Relaxed structures from a DFT study of an O vacancy near the interface of amorphous Al2O3 on amorphous In3GaZn2O8

They can include metastable forms and reference structures, such as a clean host or a free molecule. Learned potentials proposed many of the starting structures, and made any amorphous part.

A periodic cell (Al52Ga10In30O157Zn20, charge +1, net moment 1 μB), relaxed in r2SCAN:
269
Lattice="11 0 0 0 11 0 0 0 26.1985" pbc="T T T"
O 7.624 9.528 0.197
O 0.365 10.15 0.224
In 8.188 3.572 0.491
In 2.559 3.864 0.582
O 5.636 7.213 0.556
Zn 3.572 0.471 0.776
Zn 7.055 0.277 0.899
O 9.349 5.188 0.925
Ga 5.766 5.327 1.042
In 3.582 7.549 1.027
O 5.997 3.221 1.142
O 1.466 7.819 1.108
In 9.441 9.158 1.135
O 3.901 5.303 1.373
In 0.179 6.144 1.427
Zn 0 2.714 1.681
O 3.324 9.771 1.679
O 9.171 2.292 1.758
O 3.304 2.154 1.875
Zn 1.405 9.727 1.986
O 1.101 4.173 2.251
O 5.888 0.173 2.433
O 9.498 7.523 2.422
O 0.857 0.948 2.467
O 8.855 10.611 2.537
O 6.621 5.677 2.698
Zn 8.548 5.756 2.669
In 5.334 2.174 2.823
O 3.986 7.347 3.108
Ga 10.361 0.215 3.429
Ga 2.347 1.631 3.429
Zn 4.128 5.265 3.394
In 4.344 9.543 3.532
Zn 8.876 2.788 3.614
O 0.633 6.632 3.609
O 0.263 9.55 3.597
O 7.166 2.021 3.962
O 9.501 4.57 3.995
O 6.212 8.96 4.145
O 3.6 0.483 4.216
O 4.737 3.62 4.199
Ga 10.22 7.796 4.157
In 7.295 10.749 4.194
In 0.702 4.554 4.329
Zn 2.389 7.223 4.286
O 10.051 1.534 4.62
In 6.473 6.932 4.558
O 1.785 2.667 4.842
O 2.699 5.386 4.83
O 8.586 7.18 5.035
O 3.017 8.825 5.196
Zn 1.222 9.56 5.353
O 8.844 10.184 5.612
In 6.344 2.928 5.664
O 6.893 5.041 5.673
O 10.892 8.179 5.905
Zn 4.328 0.534 6.036
O 6.366 0.525 6.012
In 8.995 5.052 6.069
In 3.199 3.955 6.174
O 0.139 4.91 6.317
O 5.222 7.01 6.272
In 9.167 1.058 6.503
Zn 1.22 1.64 6.466
O 4.534 2.408 6.599
O 8.176 2.996 6.771
O 1.26 10.714 6.848
In 8.899 8.462 6.904
Zn 0.432 6.638 7.074
In 3.938 8.326 7.131
Zn 5.912 5.548 7.315
O 10.662 1.97 7.493
O 4.32 10.371 7.64
O 2.15 2.899 7.698
O 9.406 6.485 7.67
O 1.842 7.821 7.856
In 6.453 10.815 8.049
O 4.226 4.749 8.061
O 7.196 8.804 8.086
Ga 0.962 9.524 8.194
O 8.388 0.609 8.448
In 4.011 2.577 8.691
O 10.213 9.185 8.79
O 5.966 1.769 8.936
In 7.823 2.817 8.886
O 6.883 4.861 8.915
In 0.391 3.045 9.03
Zn 8.675 5.66 9.257
O 4.389 8.096 9.282
O 9.518 3.927 9.752
Zn 2.363 7.547 9.793
O 1.815 9.718 9.834
In 3.94 10.176 9.882
O 3.222 1.157 10.038
In 4.904 5.214 10.029
In 6.592 8.235 10.022
In 9.245 0.125 10.283
Ga 10.209 8.083 10.329
O 6.049 10.29 10.29
O 1.8 3.675 10.39
O 10.817 1.449 10.45
O 8.556 7.226 10.464
O 0.604 6.943 10.596
Zn 1.436 0.464 10.663
O 4.633 3.286 10.743
O 7.986 1.787 10.931
Zn 6 1.733 10.958
O 3.246 6.282 11.032
O 6.061 6.476 11.197
Ga 3.007 2.683 11.548
O 9.959 9.5 11.586
In 1.456 5.279 11.69
In 9.398 3.051 11.85
O 3.69 9.482 12.016
Zn 7.913 6.311 12.14
O 2.087 1.242 12.349
In 4.495 7.452 12.294
O 6.248 8.597 12.613
O 5.236 1.25 12.676
O 10.83 4.367 12.663
O 7.997 4.478 12.681
Zn 5.498 10.367 12.667
O 2.773 4.03 12.839
O 10 1.45 13.281
Ga 9.951 8.817 13.322
O 8.679 7.474 13.544
Ga 0.817 1.337 13.615
In 2.398 9.335 13.619
O 0.608 8.112 13.844
O 3.368 7.446 14.009
Ga 5.814 1.985 14.228
O 5.609 3.845 14.239
Al 7.432 4.119 14.297
Zn 3.79 4.471 14.289
Al 0.048 4.17 14.384
O 7.623 2.347 14.546
In 7.114 8.522 14.513
O 1.206 10.784 14.537
O 6.325 10.463 14.618
O 0.864 2.692 14.833
O 9.386 9.846 14.796
O 1.217 5.377 14.877
In 9.12 1.022 15.179
Al 0.764 7.024 15.24
O 9.512 4.359 15.297
O 7.256 5.538 15.436
O 3.06 9.342 15.727
Al 3.658 7.59 15.836
O 3.951 5.694 15.856
O 5.587 7.589 15.852
O 5.185 1.514 15.968
O 10.159 7.167 16
Al 8.913 5.882 16.07
Al 6.133 0.029 16.247
Al 1.74 10.415 16.223
O 2.905 3.394 16.321
Al 9.679 8.904 16.304
Al 5.675 5.74 16.361
Al 2.218 5.084 16.513
Al 1.169 2.493 16.605
O 1.947 7.02 16.553
O 8.002 8.387 16.573
O 7.817 0.294 16.781
O 10.307 1.891 16.784
O 2.008 0.985 16.908
O 0.216 9.635 16.932
Al 4.417 2.772 17.005
O 0.516 4.155 17.137
Al 9.71 3.514 17.314
O 5.604 4.103 17.263
O 5.483 9.81 17.342
Al 6.45 8.193 17.407
O 8.813 5.108 17.681
O 7.953 2.824 17.768
O 3.955 7.694 17.849
O 6.52 6.355 17.931
Al 7.153 4.363 18.111
Al 4.047 9.37 18.229
Al 7.91 1.18 18.295
O 2.47 5.183 18.315
O 2.518 10.127 18.282
O 4.095 1.899 18.517
Al 2.528 6.902 18.586
Al 0.743 9.54 18.663
Al 2.447 0.989 18.755
O 1.347 2.451 18.802
Al 1.059 4.281 19.007
O 6.435 0.623 19.139
O 1.199 7.912 19.135
O 10.058 3.379 19.197
O 6.829 8.534 19.159
O 10.055 9.033 19.291
O 9.195 0.769 19.465
Al 10.778 1.777 19.546
O 10.994 5.655 19.461
O 0.713 0.121 19.56
Al 7.161 6.784 19.598
Al 10.56 7.345 19.84
O 7.317 4.697 19.873
Al 9.356 4.961 19.854
O 8.848 6.727 19.931
Al 4.953 1.48 20.032
O 4.598 9.33 20.016
Al 6.351 10.066 20.036
O 3.29 6.717 20.303
Al 9.362 10.224 20.328
O 3.24 0.719 20.517
O 1.777 4.249 20.835
O 5.926 6.527 20.872
Al 4.609 7.683 20.863
O 5.799 2.769 21.007
O 7.792 9.836 21.141
O 0.384 1.852 21.262
Al 6.032 4.648 21.284
Al 0.974 0.12 21.403
O 5.557 0.232 21.371
Al 2.853 5.486 21.472
O 2.02 9.591 21.531
O 9.689 4.677 21.628
O 10.863 7.372 21.613
Al 3.79 10.273 21.595
O 10.312 10.4 21.784
Al 1.321 3.063 22.059
O 4.293 4.624 22.111
Al 6.421 1.635 22.331
Al 1.314 8.13 22.317
O 4.271 8.55 22.353
Al 0.026 5.708 22.464
O 1.887 6.443 22.609
O 8.125 2.197 22.655
Al 8.646 3.947 22.819
O 7.094 4.833 22.781
Al 7.829 9.826 22.862
O 2.732 2.454 22.986
O 1.08 0.331 23.249
O 0.641 4.111 23.264
O 3.919 10.935 23.365
Al 4.106 3.458 23.48
Al 10.604 10.199 23.533
O 6.92 0.116 23.55
O 5.546 2.421 23.679
O 9.092 9.04 23.686
Al 2.578 0.919 23.875
O 0.675 8.789 23.869
O 10.085 5.941 23.963
O 4.998 6.451 24.02
Al 4.227 7.974 24.055
Al 6.546 5.782 24.213
Al 8.659 1.731 24.338
Al 5.348 10.833 24.412
O 9.266 3.476 24.475
Al 9.362 7.42 24.512
O 9.934 0.529 24.612
O 7.612 7.137 24.749
O 5.498 9.108 24.718
Al 10.942 4.225 24.904
O 2.884 8.172 25.192
O 4.002 3.47 25.26
O 2.24 0.829 25.563
O 7.472 1.831 25.645
Al 5.655 2.627 25.59
O 6.593 4.649 25.564
Al 1.081 8.467 25.62
Al 0.459 0.835 25.692
O 5.153 0.821 25.845
Al 6.627 8.245 25.784
O 0.328 2.604 25.893
O 1.085 5.154 25.91
O 10.324 7.815 25.916

A periodic cell (Al52Ga10In30O157Zn20), relaxed in r2SCAN:
269
Lattice="11 0 0 0 11 0 0 0 26.1985" pbc="T T T"
O 0.356 10.127 0.207
In 8.276 3.512 0.292
O 7.506 9.445 0.306
O 5.431 7.065 0.397
In 2.51 3.728 0.611
Zn 6.888 0.219 0.84
Zn 3.558 0.362 0.771
Ga 5.69 5.232 1.006
O 9.203 5.2 0.97
O 6.006 3.217 1.125
In 3.423 7.441 1.106
In 9.387 9.148 1.135
O 1.298 7.766 1.163
O 3.821 5.191 1.414
In 0.072 6.051 1.437
Zn 0.019 2.435 1.575
O 9.149 2.265 1.683
O 3.267 9.684 1.722
O 3.291 2.057 1.911
Zn 1.329 9.765 1.953
O 1.006 3.978 2.268
O 9.425 7.494 2.429
O 5.822 0.128 2.459
O 0.85 0.825 2.559
O 8.838 10.562 2.59
O 6.493 5.704 2.689
Zn 8.427 5.721 2.677
In 5.339 2.151 2.776
O 3.933 7.274 3.146
Zn 4.11 5.191 3.406
Ga 10.324 0.127 3.519
Ga 2.329 1.572 3.47
Zn 8.853 2.756 3.505
O 0.567 6.527 3.617
O 0.229 9.465 3.628
In 4.271 9.481 3.563
O 7.155 1.985 3.939
O 9.416 4.535 3.999
Ga 10.181 7.74 4.134
O 4.716 3.539 4.189
O 6.146 8.934 4.186
In 7.252 10.719 4.168
O 3.505 0.376 4.283
In 0.634 4.442 4.308
Zn 2.312 7.133 4.294
O 10.03 1.543 4.602
In 6.41 6.903 4.566
O 2.654 5.3 4.818
O 1.765 2.6 4.891
O 8.526 7.155 5.035
O 2.948 8.724 5.219
Zn 1.182 9.505 5.367
In 6.303 2.891 5.629
O 8.835 10.186 5.582
O 6.837 5.011 5.666
O 10.844 8.118 5.902
Zn 4.284 0.522 6.048
O 6.316 0.504 5.982
In 8.947 5.017 6.054
In 3.128 3.919 6.208
O 0.1 4.864 6.294
O 5.159 6.955 6.274
In 9.162 1.072 6.472
Zn 1.18 1.602 6.522
O 4.5 2.398 6.61
O 8.127 2.974 6.743
In 8.872 8.431 6.863
O 1.192 10.669 6.857
Zn 0.383 6.584 7.068
In 3.886 8.277 7.133
Zn 5.862 5.498 7.316
O 10.621 1.984 7.531
O 4.284 10.322 7.615
O 2.117 2.855 7.738
O 9.365 6.443 7.658
O 1.788 7.774 7.869
O 7.165 8.758 8.018
In 6.419 10.773 8
O 4.17 4.738 8.078
Ga 0.938 9.486 8.214
O 8.353 0.562 8.37
In 3.991 2.562 8.707
O 10.179 9.173 8.792
O 5.945 1.728 8.902
In 7.782 2.782 8.85
O 6.833 4.833 8.907
In 0.386 3.031 9.11
Zn 8.643 5.607 9.252
O 4.366 8.057 9.254
O 9.448 3.857 9.7
Zn 2.296 7.512 9.816
O 1.806 9.67 9.844
In 3.94 10.129 9.878
O 3.245 1.1 10.015
In 6.568 8.196 9.959
In 9.281 0.066 10.146
In 4.841 5.205 10.056
O 6.06 10.245 10.199
Ga 10.171 8.054 10.338
O 10.845 1.36 10.398
O 1.861 3.735 10.388
O 8.514 7.208 10.411
O 0.543 6.903 10.603
Zn 1.483 0.445 10.688
O 4.648 3.252 10.72
Zn 5.969 1.625 10.915
O 7.964 1.658 10.865
O 3.217 6.311 11.057
O 6.027 6.495 11.162
O 9.87 9.52 11.513
Ga 3.019 2.739 11.572
In 9.259 2.923 11.845
In 1.449 5.304 11.835
O 3.726 9.54 12.016
Zn 7.897 6.361 12.132
O 2.108 1.287 12.341
In 4.491 7.483 12.3
O 10.872 3.981 12.406
O 7.965 4.506 12.579
O 6.259 8.591 12.637
O 5.301 1.246 12.683
Zn 5.519 10.361 12.772
O 2.915 4.073 12.853
O 10.034 1.4 13.316
Ga 9.934 8.964 13.292
O 8.709 7.563 13.476
Ga 0.852 1.439 13.633
O 0.639 8.388 13.727
In 2.471 9.482 13.672
O 0.909 5.671 13.982
O 3.416 7.535 14.015
Al 10.971 4.22 14.13
Ga 5.884 2.061 14.201
O 5.684 3.905 14.241
Al 7.542 4.202 14.268
Zn 3.841 4.487 14.382
O 7.699 2.401 14.462
In 7.137 8.504 14.552
O 6.352 10.451 14.649
O 1.326 10.956 14.619
O 0.947 2.896 14.755
O 9.423 9.918 14.816
Al 0.765 7.085 14.932
O 9.454 4.495 14.991
In 9.153 1.078 15.217
O 7.287 5.685 15.345
O 3.066 9.381 15.748
O 10.219 7.24 15.839
O 5.241 1.568 15.93
O 4.052 5.758 15.919
Al 8.982 5.955 15.933
Al 3.64 7.627 15.865
O 5.625 7.662 15.92
O 1.925 6.876 16.211
Al 6.152 0.061 16.266
O 3.004 3.53 16.328
Al 9.773 8.942 16.297
Al 1.815 10.516 16.319
Al 5.777 5.826 16.383
Al 1.238 2.651 16.514
O 8.082 8.441 16.594
O 10.401 2.066 16.706
Al 2.393 5.213 16.748
O 7.837 0.376 16.782
O 2.035 1.144 16.927
Al 4.53 2.847 16.983
O 0.277 9.691 16.979
O 0.664 4.316 17.102
O 5.736 4.158 17.231
Al 9.793 3.58 17.428
Al 6.527 8.263 17.446
O 5.504 9.847 17.364
O 8.897 5.153 17.51
O 8.052 2.871 17.788
O 3.882 7.749 17.88
O 6.625 6.388 17.965
Al 7.281 4.44 18.101
O 2.566 10.241 18.225
Al 7.927 1.229 18.324
Al 4.088 9.421 18.325
O 4.171 2.011 18.479
O 2.578 5.345 18.507
Al 0.843 9.594 18.727
Al 2.498 1.119 18.77
O 1.415 2.586 18.88
O 6.458 0.655 19.137
Al 1.144 4.385 19.115
Al 2.83 6.986 19.081
O 10.141 3.469 19.228
O 1.378 7.973 19.238
O 6.844 8.569 19.184
O 10.172 9.068 19.338
O 9.283 0.839 19.405
O 0.031 5.716 19.51
O 0.779 0.223 19.579
Al 10.851 1.845 19.565
Al 7.225 6.863 19.659
O 7.518 4.663 19.866
Al 10.679 7.409 19.939
Al 5.011 1.525 19.988
Al 9.421 5.013 20.023
O 8.921 6.79 20.039
O 4.569 9.504 20.059
Al 6.332 10.075 20.106
Al 9.388 10.293 20.302
O 3.319 0.871 20.462
O 3.584 6.793 20.674
O 1.858 4.34 20.926
O 6.066 6.372 20.914
O 5.883 2.813 20.963
O 7.849 10.039 21.065
O 0.373 1.929 21.31
Al 6.184 4.598 21.269
O 5.583 0.33 21.391
Al 0.882 0.209 21.502
O 1.982 9.819 21.537
Al 3.75 10.367 21.5
O 9.781 4.653 21.738
Al 2.974 5.501 21.68
O 0.135 7.416 21.658
Al 5.063 7.563 21.794
O 10.319 10.438 21.767
Al 1.357 3.109 22.087
O 4.385 4.557 22.241
Al 6.443 1.649 22.267
Al 1.662 8.192 22.395
Al 0.15 5.782 22.588
O 3.671 8.507 22.585
Al 7.349 9.305 22.615
O 8.128 2.137 22.706
O 7.173 4.764 22.809
O 1.962 6.388 22.823
Al 8.731 3.869 22.925
O 2.742 2.397 22.966
O 0.713 4.107 23.336
O 3.949 10.947 23.317
O 0.968 0.444 23.441
Al 10.343 9.937 23.438
Al 4.121 3.341 23.49
O 8.902 8.831 23.458
O 5.114 6.702 23.584
O 6.99 10.966 23.603
O 5.555 2.312 23.681
Al 2.604 0.876 23.874
O 0.697 8.824 23.873
O 10.097 5.988 23.978
Al 6.514 5.767 24.137
Al 8.31 1.151 24.218
Al 4.087 8.012 24.228
Al 5.354 10.824 24.383
Al 9.236 7.377 24.479
O 9.766 0.246 24.585
O 9.293 3.532 24.576
Al 10.988 4.059 24.926
O 7.522 7.058 24.863
O 5.314 9.132 24.907
Al 0.469 0.672 25.33
O 3.966 3.385 25.267
O 2.755 8.017 25.335
O 6.426 4.59 25.46
O 2.3 0.714 25.562
O 7.424 1.753 25.63
Al 5.654 2.606 25.578
Al 0.956 8.449 25.641
O 0.373 2.426 25.805
Al 6.518 8.195 25.827
O 5.151 0.784 25.866
O 10.189 7.869 25.867
O 1.023 5.029 25.996

A periodic cell (Al52Ga10In30O157Zn20, charge +2), relaxed in r2SCAN:
269
Lattice="11 0 0 0 11 0 0 0 26.1985" pbc="T T T"
O 7.607 9.565 0.145
O 0.376 10.06 0.196
In 8.232 3.543 0.479
In 2.65 3.764 0.721
O 5.618 7.271 0.682
Zn 7.058 0.318 0.821
Zn 3.837 0.336 0.934
O 6.011 3.182 1.126
O 9.325 5.139 1.08
Ga 5.793 5.367 1.063
In 9.384 9.053 1.085
In 3.521 7.477 1.158
O 1.339 7.726 1.187
In 0.16 6.001 1.437
O 3.928 5.265 1.453
Zn 0.005 2.517 1.667
O 9.149 2.217 1.762
O 3.296 9.666 1.783
O 3.347 2.067 1.988
Zn 1.366 9.657 2.006
O 1.082 4.002 2.29
O 5.843 0.175 2.365
O 9.449 7.492 2.434
O 0.868 0.817 2.502
O 8.846 10.513 2.535
In 5.388 2.19 2.812
O 6.58 5.636 2.772
Zn 8.514 5.721 2.755
O 3.943 7.258 3.22
Ga 10.33 0.117 3.443
Ga 2.336 1.529 3.481
Zn 4.159 5.209 3.466
Zn 8.877 2.724 3.597
O 0.567 6.51 3.637
In 4.261 9.422 3.648
O 0.242 9.462 3.636
O 7.174 1.952 3.979
O 9.468 4.489 4.053
Ga 10.199 7.743 4.143
O 4.747 3.553 4.247
O 6.169 8.927 4.174
In 7.261 10.704 4.151
O 3.483 0.319 4.312
Zn 2.297 7.108 4.327
In 0.658 4.434 4.352
O 10.059 1.469 4.61
In 6.453 6.891 4.58
O 2.656 5.28 4.838
O 1.768 2.571 4.891
O 8.559 7.123 5.03
O 2.92 8.694 5.264
Zn 1.172 9.523 5.38
O 8.813 10.15 5.592
In 6.317 2.864 5.67
O 6.879 4.983 5.694
O 10.857 8.109 5.918
O 6.317 0.475 5.99
Zn 4.293 0.482 6.057
In 8.971 4.977 6.097
In 3.144 3.882 6.2
O 0.118 4.833 6.347
O 5.173 6.918 6.253
In 9.176 1.013 6.488
Zn 1.179 1.59 6.531
O 4.501 2.351 6.618
O 8.138 2.926 6.767
In 8.88 8.403 6.862
O 1.169 10.661 6.884
Zn 0.385 6.563 7.082
In 3.872 8.196 7.132
Zn 5.876 5.47 7.31
O 10.608 1.997 7.512
O 4.307 10.252 7.607
O 2.114 2.847 7.745
O 9.36 6.424 7.681
O 1.774 7.735 7.897
O 7.151 8.739 7.982
In 6.435 10.756 8.003
O 4.17 4.717 8.052
Ga 0.901 9.443 8.206
O 8.357 0.543 8.41
In 3.996 2.541 8.689
O 10.151 9.128 8.788
O 5.945 1.699 8.934
In 7.786 2.763 8.862
O 6.813 4.823 8.93
In 0.358 3.043 9.085
O 4.371 7.95 9.226
Zn 8.624 5.59 9.269
O 9.431 3.856 9.751
Zn 2.231 7.482 9.842
O 1.78 9.639 9.829
In 3.912 10.085 9.775
In 6.544 8.105 9.868
O 3.247 1.064 9.955
In 4.777 5.247 10.016
In 9.252 0.086 10.21
O 6.033 10.135 10.246
Ga 10.121 8.038 10.336
O 10.835 1.363 10.385
O 1.775 3.764 10.406
O 8.473 7.18 10.44
Zn 1.48 0.458 10.585
O 4.59 3.289 10.703
O 0.492 6.902 10.676
O 7.933 1.693 10.904
Zn 5.94 1.781 10.94
O 3.161 6.295 11.087
O 5.994 6.48 11.185
Ga 2.966 2.769 11.533
O 9.823 9.503 11.52
In 9.214 2.969 11.888
In 1.369 5.294 11.888
O 3.692 9.48 11.877
Zn 7.836 6.382 12.184
O 2.108 1.282 12.268
In 4.465 7.463 12.283
Zn 5.563 10.344 12.388
O 5.287 1.183 12.636
O 10.83 3.955 12.556
O 7.955 4.54 12.707
O 6.176 8.595 12.729
O 2.827 4.043 12.861
O 10.014 1.368 13.266
Ga 9.87 8.941 13.288
In 2.363 9.477 13.422
Ga 0.828 1.507 13.511
O 8.628 7.574 13.536
O 0.579 8.366 13.732
O 3.328 7.67 13.966
O 0.899 5.646 14.079
Ga 5.946 1.778 14.234
O 5.597 3.666 14.243
Al 7.329 4.12 14.291
Al 10.981 4.189 14.288
Zn 3.798 4.235 14.399
O 1.308 10.929 14.417
O 7.718 2.375 14.489
In 7.09 8.664 14.57
O 6.457 10.692 14.668
O 0.937 2.801 14.809
O 9.383 9.92 14.804
Al 0.698 7.092 14.967
In 9.206 1.082 15.193
O 9.554 4.419 15.334
O 7.234 5.57 15.414
Al 3.616 7.537 15.73
O 4.032 5.723 15.792
O 10.163 7.258 15.879
O 5.58 7.693 15.873
O 3.073 9.441 15.866
Al 8.911 5.981 16.002
O 5.311 1.575 16.066
Al 1.673 10.566 16.078
O 1.923 6.903 16.198
O 3.024 3.477 16.313
Al 9.7 8.964 16.298
Al 6.305 0.139 16.353
Al 5.716 5.871 16.411
Al 1.243 2.595 16.606
Al 2.359 5.17 16.638
O 8.012 8.469 16.583
O 7.991 0.377 16.836
O 10.389 2.036 16.768
O 0.272 9.724 16.843
O 2.087 1.049 16.857
Al 4.541 2.858 17.029
O 0.676 4.341 16.986
Al 9.775 3.682 17.235
O 5.661 4.228 17.325
O 5.542 9.901 17.328
Al 6.483 8.308 17.494
Al 3.862 9.491 17.473
O 8.86 5.267 17.64
O 8.019 2.967 17.783
O 3.885 7.771 17.756
O 6.544 6.503 17.979
Al 7.232 4.524 18.143
Al 8.064 1.318 18.312
O 2.561 5.328 18.382
O 2.683 10.246 18.429
O 4.176 2.006 18.564
Al 0.821 9.643 18.574
Al 2.509 1.087 18.741
O 1.43 2.595 18.677
Al 2.678 7.019 18.802
Al 1.096 4.407 19.015
O 1.287 8.027 19.032
O 6.583 0.721 19.11
O 10.2 3.553 19.095
O 6.886 8.691 19.221
O 10.135 9.162 19.228
O 0.736 0.27 19.322
O 0.062 5.811 19.388
O 9.305 0.936 19.484
Al 10.852 1.919 19.483
Al 7.225 6.946 19.696
Al 9.434 5.129 19.831
Al 5.313 1.776 19.886
O 7.419 4.919 19.88
Al 10.675 7.496 19.857
O 8.94 6.903 19.981
Al 6.428 10.184 20.179
Al 9.479 10.361 20.319
O 3.331 6.784 20.433
O 2.899 0.88 20.592
O 4.865 9.383 20.686
O 1.808 4.274 20.825
O 5.956 3.041 20.943
O 5.976 6.665 20.992
Al 1.192 0.19 21.084
O 0.453 1.866 21.216
Al 4.59 7.736 21.205
O 7.929 10.193 21.212
O 5.454 0.641 21.267
Al 6.139 4.822 21.353
O 9.813 4.721 21.528
Al 2.869 5.483 21.545
Al 3.8 10.612 21.505
O 0.178 7.462 21.565
O 2.135 9.746 21.586
O 10.623 10.429 21.645
Al 1.341 3.08 22.05
O 4.333 4.694 22.164
Al 6.419 1.853 22.344
Al 0.073 5.785 22.435
Al 1.709 8.115 22.394
O 8.08 2.49 22.655
O 3.645 8.072 22.654
O 7.173 5.012 22.843
O 1.841 6.241 22.752
Al 8.831 4.299 22.94
Al 8.177 10.291 22.989
O 2.724 2.509 23.08
O 0.546 4.02 23.276
O 3.914 10.958 23.309
O 6.749 0.196 23.428
O 9.182 8.937 23.445
Al 10.72 10.111 23.387
Al 4.088 3.589 23.571
O 5.539 2.586 23.699
O 9.768 5.935 23.676
O 9.375 0.317 23.907
O 0.957 0.407 23.852
O 0.838 8.762 23.869
Al 2.645 0.958 23.96
Al 8.611 1.848 24.214
Al 6.582 5.81 24.31
O 4.952 6.279 24.282
Al 4.12 7.767 24.288
Al 9.268 7.442 24.374
Al 5.327 10.756 24.359
O 9.336 3.49 24.585
O 5.354 9.041 24.747
O 7.559 7.213 24.811
Al 0.097 3.808 24.951
O 4.015 3.457 25.355
O 2.815 7.997 25.411
O 7.493 1.859 25.595
Al 5.668 2.575 25.585
Al 1.023 8.364 25.632
Al 0.832 0.618 25.665
O 2.57 0.825 25.71
O 6.708 4.729 25.685
O 5.248 0.758 25.81
O 10.271 7.743 25.805
Al 6.556 8.28 25.816
O 0.273 2.259 25.891
O 1.061 4.876 25.964
